Relaxed structures from a DFT study of interstitial H in amorphous In2O3

They can include metastable forms and reference structures, such as a clean host or a free molecule. Learned potentials proposed many of the starting structures, and made any amorphous part.

A periodic cell (HIn72O108, charge +1), relaxed in r2SCAN:
181
Lattice="13.5484 0 0 0 13.5484 0 0 0 13.5484" pbc="T T T"
In 0.512 2.732 0.108
In 9.599 6.337 0.078
O 5.42 4.806 0.176
In 3.858 11.279 0.271
O 10.962 10.815 0.436
O 0.82 11.448 0.483
In 12.854 6.633 0.578
In 11.129 3.653 0.772
O 1.038 0.876 0.905
O 9.903 8.222 1.023
O 12.891 8.731 0.965
In 12.417 12.175 1.11
O 3.09 6.349 1.186
O 2.752 9.53 1.177
In 4.347 8.109 1.335
In 9.138 10.24 1.269
O 5.694 11.084 1.299
O 4.501 2.254 1.492
O 11.176 5.653 1.479
In 2.96 0.696 1.627
In 9.31 0.685 1.614
In 3.715 4.363 1.634
O 8.244 12.453 1.602
In 6.662 5.597 1.705
O 12.937 3.094 1.91
O 8.633 5.233 1.965
O 6.294 7.606 1.958
O 0.512 6.014 2.083
O 10.275 2.503 2.218
O 3.126 12.202 2.164
O 11.252 13.492 2.298
O 7.746 1.958 2.467
In 1.686 10.76 2.61
In 12.284 9.223 2.906
O 13.209 11.307 2.895
O 2.229 3.853 3.003
O 5.378 4.595 3.015
In 6.744 11.822 3.019
In 1.8 7.177 3.083
O 8.184 10.128 3.1
In 5.859 1.916 3.167
In 10.046 6.415 3.186
In 11.975 1.709 3.336
In 0.23 4.439 3.365
O 3.636 7.952 3.379
O 5.48 13.417 3.374
In 8.89 3.394 3.592
O 0.775 8.967 3.569
O 2.712 0.88 3.724
In 6.956 8.516 3.709
O 11.746 7.422 3.825
O 10.954 10.434 3.928
In 3.711 12.653 4.24
O 8.599 7.387 4.306
O 5.713 10.379 4.273
O 10.204 4.793 4.496
In 2.9 2.786 4.615
O 12.778 3.206 4.65
O 2.747 10.748 4.577
In 12.166 12.071 4.613
O 12.858 0.447 4.743
O 0.861 6.136 4.818
O 4.899 2.366 4.893
O 7.302 3.774 4.917
O 10.027 1.966 4.961
In 9.233 10.72 4.982
O 7.813 12.357 4.983
In 5.709 5.253 5.089
O 5.79 7.405 5.089
In 4.252 9.019 5.064
In 1.078 9.607 5.568
O 3.758 4.684 5.708
In 12.39 6.904 5.707
In 9.138 0.343 5.918
O 0.148 11.391 5.876
In 11.21 3.665 5.96
O 10.473 12.238 5.979
O 7.911 9.602 6.125
O 1.64 2.578 6.209
In 2.444 6.156 6.228
In 6.175 11.33 6.153
O 4.661 12.945 6.219
O 2.559 8.254 6.263
In 8.346 7.412 6.368
In 0.017 1.258 6.492
In 5.51 1.54 6.63
O 13.035 8.652 6.562
O 7.512 1.24 6.935
In 7.831 3.679 6.944
O 7.103 5.727 6.886
O 4.872 9.821 6.932
O 12.237 5.321 7.032
O 10.415 7.402 6.954
O 12.324 2.629 7.518
O 9.763 3.883 7.573
O 5.964 3.369 7.72
O 1.493 0.184 7.839
In 2.733 3.171 7.852
O 1.742 5.159 7.869
In 0.472 11.817 7.851
In 3.441 13.06 7.936
O 7.005 11.833 8.003
O 12.601 13.385 7.955
O 9.677 0.447 8.125
O 4.046 1.54 8.09
In 11.559 9.025 8.053
O 4.186 6.843 8.25
In 3.433 8.88 8.183
O 9.949 10.385 8.222
O 2.381 10.961 8.232
In 7.907 9.958 8.282
In 10.886 12.274 8.339
O 7.815 7.881 8.386
In 10.675 5.918 8.519
In 13.441 4.359 8.583
In 6.21 6.419 8.718
In 7.706 0.061 8.863
In 10.643 2.353 8.932
O 12.6 10.707 8.897
O 1.171 2.78 9.29
O 12.007 7.463 9.329
H 5.033 10.562 9.276
O 3.583 3.982 9.601
In 2.708 6.07 9.63
O 1.947 8.107 9.558
In 0.365 0.881 9.688
In 5.5 3.027 9.723
O 11.613 4.313 9.681
O 4.499 9.932 9.789
O 9.177 5.979 9.935
O 3.792 12.807 9.938
O 6.365 1.137 10.052
O 11.955 1.319 10.176
O 9.059 2.556 10.294
O 6.403 4.867 10.297
In 2.665 11.12 10.335
O 0.573 5.554 10.389
O 7.557 9.889 10.36
O 6.216 7.574 10.547
In 0.105 7.684 10.576
O 10.764 12.21 10.571
O 0.879 12.427 10.575
In 8.413 7.791 10.678
O 8.094 12.854 10.829
In 12.603 11.401 10.964
In 2.558 3.013 11.194
In 8.446 4.449 11.197
In 9.116 11.054 11.241
O 9.974 9.1 11.315
In 4.897 0.059 11.457
O 3.539 5.857 11.538
In 5.775 9.502 11.501
O 4.468 2.221 11.574
In 12.095 4.827 11.606
In 8.043 1.258 11.679
O 1.178 1.526 11.677
O 13.059 9.545 11.714
In 11.295 0.837 12.015
In 5.587 6.22 12.033
O 5.341 11.498 12.119
O 2.667 10.425 12.196
O 7.893 6.374 12.413
O 11.57 6.87 12.44
O 7.441 3.107 12.476
O 10.156 4.525 12.6
O 0.924 7.481 12.619
O 12.62 12.916 12.65
In 1.263 13.175 12.715
O 12.123 2.631 12.769
In 2.039 5.78 12.948
O 5.072 8.16 12.931
In 11.293 8.97 12.928
O 6.356 0.563 12.974
O 8.115 10.544 13.025
O 9.564 0.794 13.091
O 0.011 4.843 13.114
O 3.378 13.296 13.124
In 1.11 9.479 13.25
In 5.642 2.65 13.284
O 2.461 3.68 13.301
In 6.89 12.136 13.467

A periodic cell (HIn72O108, charge +1), relaxed in HSE06:
181
Lattice="13.5484 0 0 0 13.5484 0 0 0 13.5484" pbc="T T T"
In 0.502 2.765 0.102
In 9.576 6.343 0.111
O 5.424 4.813 0.164
In 3.839 11.288 0.263
O 10.963 10.796 0.456
O 0.792 11.453 0.472
In 12.853 6.622 0.585
In 11.107 3.665 0.821
O 1.052 0.919 0.881
O 9.886 8.243 0.97
O 12.883 8.711 0.981
O 3.079 6.341 1.147
In 12.4 12.156 1.11
O 2.737 9.543 1.157
In 9.126 10.231 1.239
In 4.318 8.102 1.318
O 5.669 11.11 1.297
O 4.509 2.25 1.47
O 11.178 5.656 1.505
In 2.947 0.695 1.612
In 9.31 0.682 1.606
In 3.72 4.383 1.632
O 8.224 12.469 1.613
In 6.652 5.627 1.686
O 12.936 3.093 1.912
O 8.623 5.322 1.922
O 6.261 7.624 1.956
O 0.503 6.005 2.096
O 3.087 12.209 2.15
O 11.261 13.523 2.248
O 10.26 2.502 2.251
O 7.749 1.917 2.534
In 1.667 10.755 2.597
In 12.267 9.202 2.916
O 13.199 11.308 2.897
O 2.247 3.842 3.002
O 5.37 4.656 2.989
In 6.754 11.774 3.024
In 5.833 1.805 3.117
In 1.765 7.181 3.09
O 8.207 10.105 3.081
In 10.035 6.363 3.228
In 11.986 1.697 3.327
In 0.252 4.417 3.364
O 3.589 7.962 3.35
O 5.473 13.343 3.375
O 0.75 8.966 3.575
O 2.764 0.891 3.701
In 8.88 3.307 3.684
In 6.973 8.493 3.702
O 11.715 7.409 3.857
O 10.988 10.408 3.985
In 3.692 12.637 4.228
O 8.595 7.364 4.332
O 5.745 10.329 4.278
O 10.173 4.746 4.518
O 2.739 10.737 4.543
In 2.94 2.788 4.61
O 12.752 3.211 4.629
In 12.191 12.048 4.649
O 12.839 0.442 4.758
O 4.941 2.354 4.846
O 0.859 6.124 4.816
O 10.003 1.945 5.014
O 7.312 3.834 4.962
In 5.708 5.278 5.048
O 5.761 7.398 5.038
In 4.249 8.998 5.036
In 9.241 10.714 4.977
O 7.811 12.313 4.982
In 1.087 9.593 5.562
O 3.774 4.701 5.661
In 12.392 6.905 5.725
In 9.129 0.311 5.943
O 0.177 11.377 5.894
In 11.221 3.659 5.979
O 10.473 12.236 5.97
O 7.956 9.588 6.142
O 1.657 2.546 6.18
In 2.441 6.134 6.208
O 2.558 8.23 6.249
In 6.163 11.31 6.156
O 4.637 12.91 6.2
In 8.385 7.434 6.394
In 0.012 1.259 6.5
In 5.537 1.567 6.601
O 13.044 8.648 6.559
O 7.475 1.116 6.939
O 7.097 5.79 6.906
O 4.841 9.805 6.898
In 7.845 3.792 6.969
O 12.25 5.322 7.047
O 10.437 7.394 6.987
O 12.317 2.624 7.524
O 9.774 3.888 7.589
O 6.03 3.334 7.734
O 1.77 5.124 7.844
O 1.488 0.19 7.85
In 2.692 3.123 7.864
In 0.481 11.822 7.861
In 3.44 13.074 7.914
O 4.047 1.544 8.011
O 7.001 11.79 8.002
O 12.605 13.378 7.97
O 9.668 0.436 8.141
In 11.595 9.035 8.064
In 3.433 8.881 8.173
O 9.989 10.385 8.212
O 4.208 6.857 8.271
In 7.955 9.963 8.293
O 2.384 10.983 8.25
O 7.846 7.896 8.411
In 10.888 12.282 8.366
In 13.461 4.385 8.611
In 10.708 5.935 8.555
In 6.22 6.466 8.733
In 7.676 0.035 8.85
In 10.636 2.349 8.943
O 12.63 10.708 8.905
O 1.142 2.768 9.283
O 12.043 7.481 9.339
H 5.04 10.558 9.263
O 1.961 8.098 9.526
O 3.572 3.936 9.6
In 2.73 6.061 9.608
In 0.335 0.88 9.695
In 5.512 3.045 9.724
O 11.651 4.337 9.71
O 4.502 9.939 9.777
O 3.824 12.823 9.912
O 6.366 1.152 10.046
O 9.212 5.988 9.965
O 11.93 1.31 10.196
O 9.085 2.59 10.319
O 6.405 4.887 10.278
In 2.689 11.159 10.334
O 0.657 5.577 10.359
O 7.563 9.899 10.364
O 6.239 7.591 10.562
In 0.151 7.683 10.563
O 10.771 12.159 10.566
O 0.874 12.442 10.589
In 8.425 7.793 10.694
O 8.121 12.878 10.801
In 12.612 11.399 10.968
In 2.556 2.993 11.196
In 8.437 4.467 11.212
In 9.106 11.064 11.244
O 9.951 9.106 11.342
In 4.902 0.064 11.451
O 3.559 5.879 11.514
In 5.776 9.517 11.488
O 4.461 2.214 11.569
In 8.046 1.267 11.656
O 1.159 1.535 11.667
In 12.025 4.824 11.654
O 13.049 9.546 11.72
In 5.587 6.245 12.031
In 11.306 0.872 12.053
O 5.334 11.504 12.122
O 2.642 10.454 12.185
O 7.411 3.102 12.439
O 7.891 6.374 12.41
O 11.556 6.852 12.469
O 0.927 7.495 12.609
O 10.125 4.524 12.651
O 12.603 12.928 12.657
In 1.242 13.191 12.719
O 12.103 2.665 12.803
In 2.045 5.792 12.901
O 5.077 8.182 12.926
In 11.29 8.956 12.925
O 6.354 0.567 12.958
O 8.111 10.603 13.025
O 9.557 0.825 13.089
O 0.009 4.864 13.082
O 3.357 13.294 13.114
In 1.098 9.49 13.238
In 5.628 2.663 13.259
O 2.443 3.698 13.27
In 6.863 12.156 13.489

A periodic cell (HIn72O108, charge -1), relaxed in r2SCAN:
181
Lattice="13.5484 0 0 0 13.5484 0 0 0 13.5484" pbc="T T T"
In 0.496 2.691 0.145
In 9.573 6.366 0.127
O 5.43 4.826 0.219
In 3.864 11.354 0.359
O 10.944 10.851 0.452
In 12.834 6.641 0.654
O 0.735 11.43 0.686
In 11.108 3.658 0.828
O 1.014 0.828 0.937
O 9.917 8.274 0.993
O 12.879 8.736 1.028
O 2.767 9.581 1.124
O 3.044 6.367 1.183
In 12.387 12.185 1.176
In 4.325 8.112 1.336
In 9.14 10.258 1.31
O 5.703 11.113 1.352
O 11.176 5.651 1.528
In 9.302 0.689 1.618
O 4.519 2.282 1.553
In 3.674 4.378 1.623
O 8.245 12.454 1.636
In 2.933 0.744 1.695
O 8.627 5.408 1.844
In 6.641 5.615 1.811
O 12.919 3.071 1.955
O 6.271 7.648 1.991
O 0.505 6 2.147
O 3.066 12.225 2.232
O 10.234 2.502 2.257
O 11.231 13.507 2.303
O 7.712 1.94 2.476
In 1.628 10.752 2.646
O 2.24 3.815 3.032
O 5.224 4.742 3.025
In 12.248 9.191 2.992
O 13.129 11.268 3
In 6.773 11.816 3.081
In 5.842 1.825 3.221
In 1.789 7.16 3.155
O 8.224 10.153 3.16
In 9.993 6.286 3.268
In 11.977 1.678 3.398
In 0.258 4.4 3.402
O 3.606 7.989 3.378
O 5.474 13.367 3.433
O 0.755 8.948 3.623
In 6.965 8.553 3.734
O 2.836 0.943 3.789
In 8.875 3.126 3.829
O 11.714 7.346 3.838
O 10.981 10.346 4.155
O 8.617 7.418 4.33
O 5.703 10.389 4.305
In 3.69 12.624 4.284
O 10.265 4.645 4.504
O 2.712 10.725 4.588
O 13.002 0.385 4.707
In 2.999 2.856 4.687
O 12.896 3.148 4.718
O 7.469 4.436 4.687
In 12.188 12.045 4.741
O 10.352 1.844 4.949
O 0.879 6.124 4.884
O 5.028 2.509 4.955
In 5.625 5.379 5.045
O 5.772 7.48 5.099
In 4.222 9.035 5.085
In 9.225 10.702 5.109
O 7.791 12.319 5.092
O 7.74 1.91 5.625
In 1.07 9.613 5.634
In 12.386 6.879 5.72
O 3.746 4.749 5.76
In 9.114 0.391 5.917
In 11.317 3.636 6.003
O 0.169 11.389 5.995
O 10.453 12.293 6.017
O 1.676 2.604 6.227
O 7.868 9.543 6.156
In 6.133 11.298 6.239
O 4.614 12.883 6.215
O 2.549 8.277 6.325
In 2.426 6.194 6.353
In 8.298 7.389 6.379
In 0.046 1.265 6.47
In 5.776 1.523 6.599
O 13.001 8.635 6.559
In 7.902 3.858 6.7
O 6.975 5.768 6.936
O 10.384 7.35 6.953
O 4.873 9.756 6.952
O 12.271 5.317 7.073
H 6.799 0.3 7.416
O 9.794 3.893 7.549
O 12.369 2.611 7.592
O 6.388 3.132 7.85
O 1.487 0.285 7.863
In 2.722 3.124 7.909
O 1.728 5.118 7.943
In 3.46 13.155 7.949
O 12.552 13.386 7.909
O 4.164 1.612 7.99
In 11.53 9.013 8.043
In 0.486 11.866 7.976
O 9.455 0.455 8.114
O 9.912 10.374 8.132
O 6.969 11.65 8.119
O 2.427 11.066 8.211
O 4.147 6.815 8.27
In 3.459 8.918 8.281
In 7.886 9.848 8.338
In 10.828 12.294 8.301
O 7.848 7.798 8.442
In 10.657 5.898 8.534
In 13.43 4.349 8.655
In 6.169 6.387 8.782
O 12.541 10.694 8.879
In 10.6 2.369 8.961
In 7.581 13.401 9.047
O 11.961 7.461 9.342
O 1.191 2.803 9.401
O 1.807 8.003 9.468
O 3.629 3.945 9.616
In 0.358 0.905 9.72
In 5.54 2.984 9.73
O 11.59 4.296 9.721
In 2.686 6.063 9.667
O 9.196 5.95 9.987
O 4.169 9.746 10.032
O 3.714 13.024 10.002
O 6.386 1.114 10.217
O 11.922 1.29 10.172
In 2.765 11.211 10.329
O 9.108 2.544 10.405
O 6.392 4.834 10.363
O 7.557 9.818 10.434
O 0.793 12.423 10.373
O 0.5 5.536 10.477
O 10.704 12.196 10.534
O 6.182 7.535 10.559
In 0.052 7.687 10.607
In 8.402 7.756 10.733
In 12.569 11.409 10.922
O 8.032 12.778 11.003
In 2.585 2.986 11.247
In 8.45 4.443 11.255
O 10 9.078 11.323
In 9.117 10.999 11.297
In 5.661 9.493 11.402
In 4.876 0.102 11.572
In 12.092 4.863 11.643
O 3.502 5.809 11.568
O 1.211 1.451 11.727
O 4.505 2.27 11.656
O 13.037 9.58 11.744
In 8.055 1.257 11.753
In 11.339 0.826 12.044
In 5.565 6.216 12.077
O 5.267 11.501 12.168
O 2.325 11.008 12.301
O 7.891 6.392 12.413
O 11.62 6.895 12.466
O 7.505 3.108 12.59
O 10.175 4.557 12.646
O 0.949 7.55 12.632
O 12.663 12.866 12.638
O 12.117 2.623 12.814
In 1.317 13.063 12.756
O 5.034 8.165 12.929
In 1.981 5.788 12.961
In 11.294 8.987 12.966
O 6.381 0.569 13.074
O 9.602 0.752 13.107
O 8.121 10.527 13.08
O 13.54 4.85 13.186
O 2.424 3.671 13.339
In 1.069 9.548 13.278
O 3.429 13.405 13.264
In 5.689 2.671 13.367
In 6.89 12.115 13.475

A periodic cell (HIn72O108, charge -1), relaxed in HSE06:
181
Lattice="13.5484 0 0 0 13.5484 0 0 0 13.5484" pbc="T T T"
In 9.58 6.374 0.135
In 0.498 2.718 0.166
O 5.432 4.829 0.187
In 3.856 11.36 0.354
O 10.961 10.828 0.495
In 12.827 6.633 0.685
O 0.724 11.426 0.688
In 11.106 3.663 0.848
O 1.047 0.86 0.912
O 9.903 8.287 0.965
O 12.879 8.716 1.048
O 3.042 6.347 1.147
O 2.764 9.593 1.101
In 12.383 12.174 1.186
In 4.293 8.099 1.315
In 9.138 10.257 1.298
O 5.687 11.144 1.356
O 4.534 2.281 1.533
In 9.305 0.698 1.609
In 3.684 4.387 1.621
O 11.17 5.646 1.551
In 2.942 0.736 1.684
O 8.236 12.474 1.653
O 8.609 5.47 1.842
In 6.631 5.655 1.751
O 12.92 3.073 1.965
O 6.236 7.668 1.986
O 0.503 5.998 2.174
O 3.045 12.225 2.224
O 11.25 0 2.252
O 10.216 2.516 2.265
O 7.72 1.899 2.537
In 1.621 10.748 2.638
O 2.259 3.801 3.029
O 5.248 4.774 2.981
In 12.239 9.188 3.003
O 13.132 11.275 3.009
O 8.229 10.139 3.143
In 6.777 11.797 3.088
In 5.828 1.772 3.197
In 1.755 7.168 3.188
In 9.983 6.261 3.295
O 3.562 8.001 3.349
In 11.956 1.683 3.41
In 0.282 4.378 3.404
O 5.468 13.331 3.43
O 0.734 8.954 3.635
In 6.975 8.535 3.726
O 2.859 0.941 3.767
In 8.857 3.092 3.877
O 11.687 7.349 3.867
O 10.99 10.353 4.161
O 8.604 7.394 4.346
O 5.732 10.356 4.312
In 3.679 12.616 4.273
O 10.222 4.628 4.534
O 2.707 10.713 4.562
O 12.967 0.392 4.735
In 3.016 2.845 4.687
O 12.863 3.169 4.706
O 7.444 4.391 4.73
In 12.209 12.029 4.768
O 5.034 2.47 4.925
O 0.878 6.117 4.897
O 10.342 1.831 4.952
In 5.639 5.39 5.001
O 5.745 7.471 5.051
In 4.22 9.021 5.061
In 9.227 10.711 5.093
O 7.795 12.307 5.092
In 1.083 9.604 5.637
O 7.767 1.909 5.709
O 3.76 4.774 5.688
In 12.391 6.879 5.732
In 9.123 0.376 5.931
In 11.308 3.64 6.014
O 0.186 11.374 6.011
O 10.459 12.287 6.014
O 1.675 2.595 6.208
O 7.917 9.537 6.167
In 6.118 11.279 6.241
O 4.573 12.809 6.2
In 2.434 6.169 6.343
O 2.553 8.253 6.311
In 8.342 7.406 6.399
In 0.037 1.266 6.483
In 5.787 1.574 6.608
O 13.011 8.629 6.556
In 7.902 3.883 6.738
O 7.015 5.806 6.946
O 4.856 9.732 6.93
O 10.407 7.347 6.982
O 12.275 5.319 7.084
H 6.698 0.264 7.415
O 12.353 2.609 7.591
O 9.798 3.899 7.565
O 1.477 0.289 7.861
O 4.135 1.594 7.919
In 2.676 3.062 7.931
O 6.352 3.178 7.856
O 1.753 5.088 7.934
In 3.45 13.144 7.926
O 12.55 13.376 7.938
In 0.49 11.866 7.986
O 9.437 0.43 8.115
In 11.566 9.017 8.052
O 9.954 10.368 8.143
O 6.996 11.638 8.09
O 2.425 11.077 8.227
O 4.174 6.81 8.292
In 3.471 8.904 8.277
In 7.936 9.861 8.342
In 10.824 12.297 8.318
O 7.871 7.822 8.457
In 10.675 5.915 8.561
In 13.435 4.363 8.665
In 6.195 6.412 8.779
O 12.58 10.676 8.886
In 10.599 2.394 8.984
In 7.557 13.403 9.023
O 1.146 2.788 9.395
O 11.985 7.476 9.36
O 1.823 7.976 9.433
O 3.602 3.881 9.633
In 2.7 6.043 9.648
In 0.317 0.894 9.719
In 5.547 3.01 9.748
O 11.61 4.316 9.741
O 9.213 5.963 10.004
O 4.151 9.738 10.035
O 3.758 13.01 9.974
O 6.384 1.133 10.197
O 11.889 1.288 10.196
In 2.78 11.229 10.328
O 9.094 2.581 10.395
O 6.389 4.855 10.357
O 7.553 9.832 10.432
O 0.782 12.429 10.362
O 0.512 5.548 10.468
O 10.714 12.142 10.524
O 6.205 7.544 10.563
In 0.094 7.696 10.591
In 8.407 7.762 10.745
In 12.58 11.403 10.917
O 8.062 12.808 10.955
In 2.579 2.939 11.257
In 8.453 4.462 11.27
In 9.104 11.01 11.29
O 9.971 9.083 11.36
In 5.654 9.497 11.386
O 3.503 5.831 11.544
In 4.886 0.096 11.561
In 8.066 1.263 11.726
O 1.206 1.426 11.701
O 4.503 2.252 11.66
In 12.087 4.901 11.66
O 13.028 9.583 11.753
In 11.369 0.851 12.089
In 5.553 6.231 12.057
O 5.269 11.495 12.174
O 2.304 11.028 12.287
O 7.904 6.388 12.417
O 11.611 6.893 12.508
O 7.491 3.102 12.562
O 0.966 7.571 12.607
O 12.662 12.866 12.645
O 10.184 4.561 12.665
O 12.133 2.64 12.845
In 1.312 13.069 12.76
In 1.982 5.8 12.928
O 5.04 8.169 12.921
O 6.39 0.566 13.045
In 11.295 8.985 12.97
O 9.607 0.789 13.099
O 8.137 10.595 13.084
O 13.543 4.881 13.185
In 5.687 2.674 13.345
O 2.405 3.679 13.308
In 1.061 9.557 13.271
O 3.431 13.397 13.257
In 6.873 12.131 13.502

A periodic cell (HIn72O108, charge +1), relaxed in r2SCAN:
181
Lattice="13.5484 0 0 0 13.5484 0 0 0 13.5484" pbc="T T T"
In 0.526 2.653 0.132
In 9.602 6.319 0.06
O 5.428 4.807 0.165
In 3.893 11.325 0.297
O 11.013 10.787 0.524
In 12.879 6.63 0.585
O 0.788 11.406 0.658
In 11.168 3.653 0.755
O 1.044 0.791 0.907
O 9.89 8.204 1.004
O 12.901 8.716 0.987
O 2.799 9.57 1.093
O 3.088 6.334 1.209
In 12.438 12.19 1.17
In 4.341 8.108 1.283
In 9.158 10.256 1.278
O 5.735 11.091 1.283
O 4.54 2.269 1.521
O 11.184 5.662 1.454
In 9.31 0.701 1.582
In 3.748 4.359 1.646
O 8.259 12.461 1.576
In 2.969 0.711 1.65
In 6.678 5.641 1.662
O 12.949 3.064 1.916
O 8.643 5.258 1.934
O 6.285 7.643 1.943
O 10.272 2.524 2.189
O 0.49 6.045 2.15
O 3.155 12.201 2.212
O 11.248 13.526 2.265
O 7.744 1.982 2.424
In 1.703 10.757 2.622
In 12.322 9.243 2.925
O 2.238 3.838 2.986
O 5.402 4.677 3.003
O 13.224 11.315 2.992
In 6.764 11.845 2.977
In 1.832 7.161 3.137
O 8.172 10.136 3.096
In 5.888 1.914 3.192
In 10.054 6.442 3.169
In 11.946 1.713 3.348
O 3.636 8.038 3.338
In 0.246 4.422 3.359
O 5.515 13.42 3.429
In 8.89 3.424 3.549
O 0.82 8.978 3.602
O 2.742 0.907 3.744
In 6.939 8.538 3.706
O 11.742 7.448 3.841
O 10.967 10.44 3.933
O 8.537 7.338 4.284
O 5.702 10.44 4.327
In 3.725 12.675 4.264
O 10.213 4.804 4.459
In 2.919 2.83 4.634
O 12.783 3.216 4.645
O 2.785 10.756 4.635
In 12.194 12.054 4.69
O 12.826 0.453 4.755
O 10.049 1.978 4.923
O 4.915 2.393 4.897
O 7.306 3.788 4.882
O 0.929 6.165 4.884
O 7.894 12.413 4.909
In 4.233 9.086 5.049
In 9.26 10.729 4.967
In 5.724 5.31 5.057
O 5.742 7.51 5.124
O 3.777 4.745 5.634
In 1.093 9.636 5.614
In 12.438 6.905 5.702
In 9.189 0.371 5.92
In 11.207 3.683 5.939
O 0.18 11.417 5.946
O 10.482 12.225 6.019
O 7.931 9.63 6.093
In 6.305 11.488 6.082
O 1.63 2.596 6.2
O 4.692 12.962 6.235
In 2.511 6.178 6.324
O 2.643 8.323 6.32
In 8.347 7.436 6.354
In 0.015 1.247 6.493
In 5.528 1.583 6.637
O 13.045 8.657 6.569
O 7.069 5.746 6.834
O 7.536 1.27 6.904
In 7.829 3.699 6.91
O 10.403 7.409 6.936
O 12.222 5.328 7.02
O 5.121 9.905 7.115
O 12.307 2.628 7.499
O 9.756 3.898 7.542
O 5.983 3.395 7.737
O 1.504 0.222 7.799
In 2.656 3.093 7.906
O 1.711 5.102 7.884
H 4.921 10.373 7.946
In 0.492 11.831 7.938
O 7.117 11.905 7.937
In 3.441 13.088 7.932
In 11.522 9.011 8.047
O 12.6 13.39 7.966
O 9.703 0.465 8.113
O 4.066 1.557 8.086
O 4.096 6.759 8.24
O 2.419 10.957 8.152
O 7.761 7.887 8.345
In 3.264 8.759 8.35
In 7.843 9.964 8.263
O 9.901 10.377 8.298
In 10.883 12.259 8.337
In 10.642 5.911 8.507
In 13.388 4.327 8.569
In 6.176 6.39 8.686
In 7.739 0.114 8.864
In 10.632 2.36 8.93
O 12.549 10.686 8.862
O 1.113 2.758 9.336
O 11.946 7.442 9.318
O 3.537 3.913 9.639
O 1.751 7.929 9.56
In 0.338 0.851 9.696
In 5.487 3.017 9.729
O 11.559 4.299 9.671
In 2.614 5.963 9.679
O 4.268 9.804 9.815
O 9.103 5.976 9.883
O 6.364 1.134 10.05
O 3.728 12.933 9.958
O 11.942 1.348 10.191
O 8.997 2.559 10.235
O 6.371 4.855 10.302
O 7.531 9.867 10.349
In 2.754 11.152 10.292
O 0.829 12.37 10.345
O 0.474 5.464 10.437
O 6.192 7.534 10.496
O 10.786 12.225 10.589
In 13.503 7.593 10.683
In 8.385 7.791 10.664
O 8.104 12.847 10.815
In 12.617 11.359 10.928
In 2.569 2.912 11.246
In 8.437 4.448 11.18
In 9.127 11.03 11.175
O 9.973 9.073 11.315
In 5.652 9.48 11.324
In 4.922 0.063 11.469
O 4.513 2.222 11.61
In 12.149 4.744 11.6
O 3.507 5.824 11.554
In 8.078 1.254 11.676
O 1.217 1.39 11.684
O 13.042 9.529 11.744
In 11.357 0.752 12.02
In 5.561 6.21 12.007
O 5.297 11.469 12.102
O 2.366 10.917 12.255
O 7.889 6.367 12.401
O 11.687 6.883 12.375
O 7.49 3.1 12.503
O 10.19 4.533 12.573
O 12.706 12.831 12.636
O 0.977 7.49 12.654
In 1.352 13.025 12.73
O 12.155 2.596 12.76
O 5.036 8.163 12.866
O 6.406 0.542 12.967
In 2.033 5.739 12.986
In 11.278 8.967 12.951
O 8.207 10.569 13.008
O 9.609 0.787 13.067
O 0.022 4.812 13.174
O 3.46 13.366 13.209
In 5.695 2.636 13.316
O 2.456 3.625 13.319
In 1.087 9.507 13.266
In 6.922 12.099 13.403
